Relaxed surfaces of Ge5Te2S8 (I-4)

Miller indices refer to the conventional cell with roughly a = 13.2 Å, c = 9.3 Å. A slab's termination, or an adsorbate's site, needn't be the most stable one. Unless it was free, the lattice is the bulk crystal's, which may come from another functional.

A (110) slab (20 Ge, 32 S and 8 Te atoms), relaxed in r2SCAN with the first 39 atoms held:
60
Lattice="9.2597 0 0 4.6298 9.3063 0 0 0 35.1437" pbc="T T F"
S 8.155 3.055 11.935
Ge 4.539 7.42 12.015
S 3.257 2.592 12.141
S 5.553 9.231 12.844
Ge 6.945 4.653 12.919
S 5.553 0.075 12.993
S 12.517 6.714 13.696
Ge 4.539 1.886 13.822
S 8.155 6.252 13.902
S 5.735 3.67 14.517
Ge 11.41 8.439 14.623
S 10.633 3.876 14.98
Te 7.955 1.135 15.685
S 3.56 1.243 15.718
Ge 9.351 5.557 15.686
S 10.33 7.452 16.329
Te 5.934 7.42 16.436
Ge 2.48 2.948 16.704
S 8.336 4.728 17.497
Ge 0 0 17.572
S 3.707 4.579 17.647
Ge 7.109 6.358 18.44
Te 1.305 1.887 18.707
S 5.7 1.854 18.815
S 8.189 8.063 19.426
Ge 4.721 3.749 19.458
Te 12.585 8.171 19.458
S 6.003 5.43 20.164
Ge 6.78 0.868 20.52
S 10.365 5.637 20.627
S 3.525 3.055 21.241
Ge 9.169 7.42 21.321
S 7.887 2.592 21.448
Ge 2.315 4.653 22.225
S 10.183 9.231 22.15
S 0.923 0.075 22.3
S 7.887 6.714 23.002
Ge 9.169 1.886 23.129
S 3.525 6.252 23.209
Te 10.404 7.25 7.306
Ge 4.251 0.002 7.631
S 8.34 4.584 8.446
S 1.087 1.816 9.536
Ge 10.82 6.972 9.853
Te 8.25 8.282 9.971
Ge 9.29 3.792 10.119
S 12.627 8.21 10.242
S 10.927 5.141 11.01
Ge 2.178 0.872 11.221
S 5.753 5.69 11.286
S 6.156 3.99 23.751
S 10.4 3.614 23.86
Ge 6.951 8.537 23.908
Ge 4.912 5.526 24.781
S 7.948 1.105 24.88
Ge 6.002 2.212 25.078
Te 3.828 0.718 25.52
S 5.832 7.428 25.551
S 3.901 4.637 26.569
Te 5.683 3.292 27.439

A (100) slab (20 Ge, 32 S and 8 Te atoms), relaxed in r2SCAN:
60
Lattice="9.2597 0 0 0 13.1612 0 0 0 27.4221" pbc="T T F"
S 8.07 6.592 7.31
S 8.47 10.347 7.417
S 2.731 2.081 7.453
Ge 7.508 8.405 8.02
Te 3.391 5.682 8.15
S 1.452 12.624 8.49
S 5.342 12.629 8.736
Ge 3.393 0.588 9.007
Ge 2.639 3.468 9.229
Ge 0.258 10.915 9.315
Te 5.496 9.064 9.403
S 1.105 8.944 9.932
S 7.866 1.765 10.02
Ge 4.599 6.76 10.165
S 0.858 4.173 10.43
Ge 6.723 13.073 10.498
S 3.75 2.099 10.608
Te 6.11 4.751 10.679
S 8.077 11.37 10.987
S 3.266 11.121 11.382
Ge 9.216 2.54 11.674
Ge 2.118 9.256 11.89
Te 3.303 7.053 12.367
S 5.723 0.317 12.451
S 8.038 7.136 12.546
S 1.119 0.846 12.575
Ge 7.014 5.187 13.042
Ge 4.476 11.754 13.13
S 8.269 3.389 13.531
S 0.893 9.845 13.657
S 5.523 9.897 13.765
S 3.639 3.192 13.891
Ge 9.106 7.988 14.292
Ge 2.384 1.393 14.38
S 5.749 5.735 14.847
S 3.408 12.605 14.876
S 1.093 6.264 14.971
Te 7.933 12.689 15.055
Ge 6.748 10.485 15.532
Ge 4.586 4.041 15.748
S 7.895 8.62 16.04
S 3.447 8.371 16.435
Te 1.48 1.83 16.743
S 8.38 4.482 16.814
Ge 2.094 6.668 16.924
S 5.487 2.407 16.992
Ge 9.229 12.982 17.257
S 3.236 4.816 17.402
S 5.735 10.798 17.49
Te 0.867 10.678 18.019
Ge 4.887 8.827 18.107
Ge 7.269 3.113 18.193
Ge 8.023 5.992 18.415
S 0.712 7.113 18.687
S 6.082 7.118 18.932
Te 8.021 0.899 19.272
Ge 2.879 11.337 19.402
S 7.361 4.5 19.969
S 3.84 9.394 20.005
S 3.44 13.15 20.112

A (110) slab (40 Ge, 64 S and 16 Te atoms), relaxed in r2SCAN:
120
Lattice="9.2597 0 0 0 18.6127 0 0 0 33.023" pbc="T T F"
S 8.706 13.322 7.406
Ge 5.998 0.468 7.497
S 7.703 3.98 7.495
Te 5.63 2.913 8.199
Ge 1.611 6.795 8.27
Te 0.826 11.583 8.347
S 0.951 1.896 8.441
Te 8.563 9.293 8.415
S 5.528 11.185 8.504
Te 3.835 18.018 8.493
S 8.456 16.863 8.867
S 3.393 8.009 9.07
Ge 4.342 13.066 9.098
Ge 8.015 14.625 9.097
Ge 9.084 3.675 9.246
Ge 2.345 0.975 9.921
S 1.17 5.327 9.939
S 6.016 14.641 9.875
Ge 6.783 10.307 10.091
S 5.794 5.74 10.237
S 1.092 14.799 10.351
Ge 4.5 7.465 10.917
Ge 0.085 16.794 10.912
S 3.26 2.689 11.039
S 8.037 2.965 11.082
S 3.539 12.14 11.126
S 7.733 11.973 11.27
S 1.265 18.505 11.612
S 5.755 9.143 11.712
S 5.529 0.121 11.865
Ge 6.878 4.688 11.896
S 0.836 9.365 11.963
Ge 2.304 13.692 12.005
S 3.264 6.745 12.63
S 7.996 16.137 12.567
Ge 4.519 1.931 12.724
Ge 9.078 11.144 12.849
S 3.433 15.454 12.822
S 8.106 6.27 12.887
S 5.606 3.752 13.473
Ge 6.774 17.799 13.485
Ge 2.116 8.437 13.567
S 0.956 12.938 13.591
S 1.344 3.892 13.908
S 5.993 13.183 13.939
S 3.509 1.244 14.588
Te 7.962 1.171 14.553
Ge 0.065 5.562 14.642
Te 3.33 10.419 14.626
Ge 4.7 14.871 14.595
S 8.092 10.487 14.733
S 5.701 16.782 15.179
S 1.074 7.442 15.288
Te 1.216 16.708 15.337
Te 5.906 7.423 15.414
Ge 2.461 2.95 15.615
Ge 7.055 12.235 15.683
S 3.692 14.074 16.421
Ge 9.213 0.015 16.469
S 8.324 4.734 16.461
S 3.694 4.573 16.562
Ge 4.583 9.291 16.554
S 8.322 13.845 16.602
Ge 2.425 15.684 17.34
Ge 7.091 6.356 17.408
Te 1.276 1.884 17.609
S 5.704 1.864 17.735
Te 5.846 11.211 17.686
S 1.071 11.137 17.844
S 3.463 17.432 18.29
Ge 4.694 3.744 18.381
S 8.139 8.063 18.435
Ge 0.07 13.048 18.428
Te 7.96 17.5 18.397
Te 3.333 8.135 18.47
S 5.974 5.415 19.115
S 1.363 14.736 19.084
S 5.586 14.981 19.432
Ge 6.746 0.869 19.456
Ge 2.145 10.12 19.538
S 0.976 5.554 19.55
S 3.476 3.037 20.136
S 8.063 12.465 20.201
Ge 4.448 16.775 20.174
Ge 9.149 7.376 20.299
S 7.894 2.561 20.393
S 3.366 11.782 20.456
Ge 6.934 14.227 21.018
Ge 2.248 4.619 21.127
S 5.466 18.554 21.06
S 0.899 9.185 21.158
S 1.126 0.164 21.311
S 5.895 9.414 21.411
S 3.103 15.947 21.753
S 3.407 6.341 21.941
S 8.169 15.779 21.897
S 7.89 6.618 21.984
Ge 9.13 1.841 22.106
Ge 4.715 11.125 22.111
S 5.722 13.12 22.672
S 1.165 3.566 22.786
Ge 2.153 17.612 22.932
S 5.8 3.979 23.084
Ge 6.975 8.331 23.102
S 1.386 13.278 23.148
Ge 4.454 5.632 23.777
Ge 3.385 13.294 23.926
Ge 8.972 14.853 23.925
S 8.023 1.297 23.953
S 3.826 11.057 24.156
Te 8.465 9.901 24.53
S 0.898 16.734 24.519
Te 3.933 0.013 24.608
S 5.581 7.411 24.582
Te 5.456 16.336 24.676
Ge 6.241 2.511 24.753
Te 1 6.393 24.824
S 3.073 5.326 25.528
Ge 1.368 8.838 25.525
S 4.076 14.597 25.617

A (312) slab (40 Ge, 64 S and 16 Te atoms), relaxed in r2SCAN with the first 38 atoms held:
120
Lattice="10.3944 0 0 2.1456 24.927 0 0 0 26.8964" pbc="T T F"
Ge 8.151 20.394 12.341
Ge 8.746 9.136 12.489
Ge 7.999 24.066 12.541
Ge 2.39 0.256 12.591
Ge 2.062 4.192 12.576
Ge 5.197 10.423 12.576
Ge 4.935 14.19 12.644
Ge 11.649 19.228 12.629
Ge 8.712 5.443 12.676
Ge 1.535 15.6 12.696
S 9.202 22.257 13.037
S 9.516 18.77 13.081
S 6.617 8.801 13.157
S 9.916 10.895 13.218
Te 5.834 19.708 13.166
S 5.926 23.515 13.169
Te 3.66 2.342 13.336
Te 3.17 6.375 13.32
S 9.758 7.328 13.309
S 6.089 12.352 13.262
S 2.859 13.928 13.412
S 2.448 17.518 13.432
S 2.499 24.639 13.374
S 6.918 0.899 13.472
S 3.227 9.936 13.508
S 9.922 15.002 13.507
S 6.195 15.815 13.502
Te 10.186 3.562 13.576
S 6.706 4.986 13.581
S 2.188 21.017 13.576
Ge 10.214 10.688 15.436
Ge 10.061 14.36 15.637
Ge 2.56 24.356 15.584
Ge 7.259 0.717 15.671
Ge 6.997 4.484 15.74
Ge 3.316 9.522 15.725
Ge 6.597 15.477 15.686
Ge 6.27 19.412 15.671
Te 10.426 24.523 7.309
S 3.602 19.545 7.512
S 5.639 19.829 7.524
S 2.421 24.582 7.621
S 1.979 9.268 8.136
Ge 6.134 15.425 8.889
Ge 7.722 3.803 9.215
Te 7.78 13.232 9.264
S 4.959 7.159 9.411
Ge 6.401 18.895 9.487
S 7.573 17.055 9.746
Ge 3.249 20.133 9.67
Ge 2.782 23.827 9.714
Ge 7.893 0.174 9.818
Ge 4.127 5.167 9.845
Ge 3.379 8.718 9.813
Te 1.666 4.707 10.007
Ge 11.075 9.79 9.964
S 5.425 3.54 10.108
Ge 10.007 13.786 10.101
S 7.751 20.594 10.135
S 4.164 22.104 10.138
S 8.871 9.455 10.227
Te 1.561 12.234 10.273
Te 11.152 16.053 10.251
S 1.966 0.567 10.424
S 4.677 10.501 10.358
S 11.576 19.677 10.405
S 7.916 24.581 10.366
S 8.502 5.618 10.489
S 4.598 14.725 10.549
S 8.606 2.112 10.569
S 4.495 18.538 10.59
S 11.273 23.469 10.747
S 1.737 8.3 11.24
Ge 3.642 5.803 15.823
Ge 2.536 20.722 15.753
S 11.271 12.555 16.13
S 1.168 9.064 16.188
S 7.977 13.802 16.217
S 4.507 15.036 16.25
S 10.825 24.012 16.221
S 8.183 2.641 16.279
Te 7.827 10.349 16.42
S 11.13 16.22 16.358
Te 7.094 21.803 16.372
S 3.621 22.58 16.366
S 1.531 1.098 16.533
S 5.305 0.209 16.55
S 4.924 4.141 16.562
S 4.455 7.752 16.55
S 4.401 11.227 16.586
S 10.895 20.481 16.639
S 8.189 6.066 16.664
S 1.574 5.417 16.811
Te 3.982 18.893 16.754
Te 7.566 17.352 17.367
Ge 1.249 3.853 18.296
Ge 4.608 14.969 18.462
Ge 8.361 21.636 18.497
Ge 11.283 16.31 18.624
Ge 1.844 0.423 18.683
Ge 7.984 9.245 18.693
Ge 5.514 0.28 18.815
Ge 11.333 20.183 18.805
Ge 8.036 5.543 18.939
Ge 4.077 11.419 18.939
S 5.817 16.942 18.955
S 5.651 13.206 19.217
S 2.668 2.494 19.268
S 9.771 3.843 19.277
S 5.698 24.117 19.297
S 2.59 14.986 19.433
S 1.924 18.272 19.36
Te 9.734 7.667 19.505
S 9.384 15.895 19.459
S 9.174 19.859 19.491
S 8.897 23.376 19.598
S 6.292 1.925 19.78
Te 12.243 24.11 19.786
Te 5.945 9.618 20.026
S 2.239 21.713 19.95

A (101) slab (20 Ge, 32 S and 8 Te atoms), relaxed in r2SCAN with the first 25 atoms held:
60
Lattice="10.3944 0 0 2.0622 10.1878 0 0 0 28.8689" pbc="T T F"
S 5.834 5.944 11.485
S 4.199 2.876 11.902
S 4.761 9.565 12.144
Ge 10.727 5.42 12.35
Ge 8.859 2.23 12.429
S 10.867 3.216 12.641
S 2.406 6.219 12.594
Te 11.349 9.968 13.007
Ge 5.46 2.763 13.736
S 7.536 3.57 13.658
S 9.524 6.617 13.795
Ge 5.806 9.764 14.122
S 5.75 0.589 14.166
S 6.144 7.618 14.703
S 4.305 4.083 15.157
Ge 0 0 15.304
Te 2.27 1.171 15.466
Ge 10.575 6.748 15.779
Te 2.498 7.783 16.065
S 10.873 4.641 16.503
Te 8.797 1.454 16.676
Ge 7.078 7.491 16.723
S 9.211 8.091 16.955
Ge 5.197 4.251 17.197
S 7.167 5.3 17.258
S 7.892 1.159 7.12
Te 7.853 4.871 7.295
Te 5.546 1.523 7.597
S 7.798 7.185 7.901
Ge 5.883 3.821 8.807
Te 3.305 4.646 8.76
S 0.514 1.491 8.948
Ge 8.864 0.641 9.087
S 4.464 8.516 9.082
S 11.087 8.61 9.479
Ge 2.541 0.6 9.557
Ge 9.125 7.536 9.688
S 9.718 5.477 10.358
S 7.709 1.971 10.52
Ge 5.764 8.056 10.799
S 7.864 8.812 11.001
Ge 3.785 5.023 11.257
S 5.621 2.249 18.012
S 6.018 8.933 18.058
Ge 1.497 4.635 18.423
S 3.658 5.433 18.403
Ge 10.084 1.623 18.878
S 1.775 2.465 18.936
S 12.206 9.635 19.706
Ge 6.669 2.555 20.015
S 11.359 5.982 20.034
S 8.903 2.988 20.129
Ge 7.032 9 20.125
S 6.6 0.3 20.662
Ge 3.642 9.107 20.704
S 3.289 0.183 21.001
Ge 3.048 5.223 20.952
Te 7.639 6.628 21.02
S 6.102 4.423 21.091
S 3.883 7.282 21.779

A (101) slab (20 Ge, 32 S and 8 Te atoms), relaxed in r2SCAN with the first 25 atoms held:
60
Lattice="10.3944 0 0 2.0622 10.1878 0 0 0 28.8689" pbc="T T F"
S 5.834 5.944 11.485
S 4.199 2.876 11.902
S 4.761 9.565 12.144
Ge 10.727 5.42 12.35
Ge 8.859 2.23 12.429
S 10.867 3.216 12.641
S 2.406 6.219 12.594
Te 11.349 9.968 13.007
Ge 5.46 2.763 13.736
S 7.536 3.57 13.658
S 9.524 6.617 13.795
Ge 5.806 9.764 14.122
S 5.75 0.589 14.166
S 6.144 7.618 14.703
S 4.305 4.083 15.157
Ge 0 0 15.304
Te 2.27 1.171 15.466
Ge 10.575 6.748 15.779
Te 2.498 7.783 16.065
S 10.873 4.641 16.503
Te 8.797 1.454 16.676
Ge 7.078 7.491 16.723
S 9.211 8.091 16.955
Ge 5.197 4.251 17.197
S 7.167 5.3 17.258
S 7.895 1.167 7.118
Te 7.848 4.871 7.302
Te 5.549 1.517 7.603
S 7.79 7.185 7.905
Ge 5.871 3.822 8.799
Te 3.307 4.666 8.761
S 0.512 1.49 8.942
Ge 8.862 0.643 9.086
S 4.461 8.516 9.083
S 11.083 8.611 9.47
Ge 2.539 0.6 9.56
Ge 9.122 7.536 9.689
S 9.721 5.477 10.354
S 7.707 1.969 10.52
Ge 5.762 8.057 10.799
S 7.862 8.811 11.003
Ge 3.785 5.023 11.261
S 5.618 2.223 17.949
S 6.027 8.941 18.063
Ge 1.479 4.657 18.435
S 3.657 5.43 18.401
Ge 10.077 1.634 18.884
S 1.759 2.488 18.946
S 12.262 9.642 19.706
Ge 6.626 2.481 19.97
S 11.374 6.01 20.038
S 8.845 2.968 20.13
Ge 7.073 9.045 20.113
S 6.738 0.249 20.519
Ge 3.73 9.124 20.649
Ge 3.117 5.212 20.93
S 3.346 0.241 20.985
Te 7.702 6.777 21.02
S 5.955 4.187 21.122
S 4.027 7.281 21.678
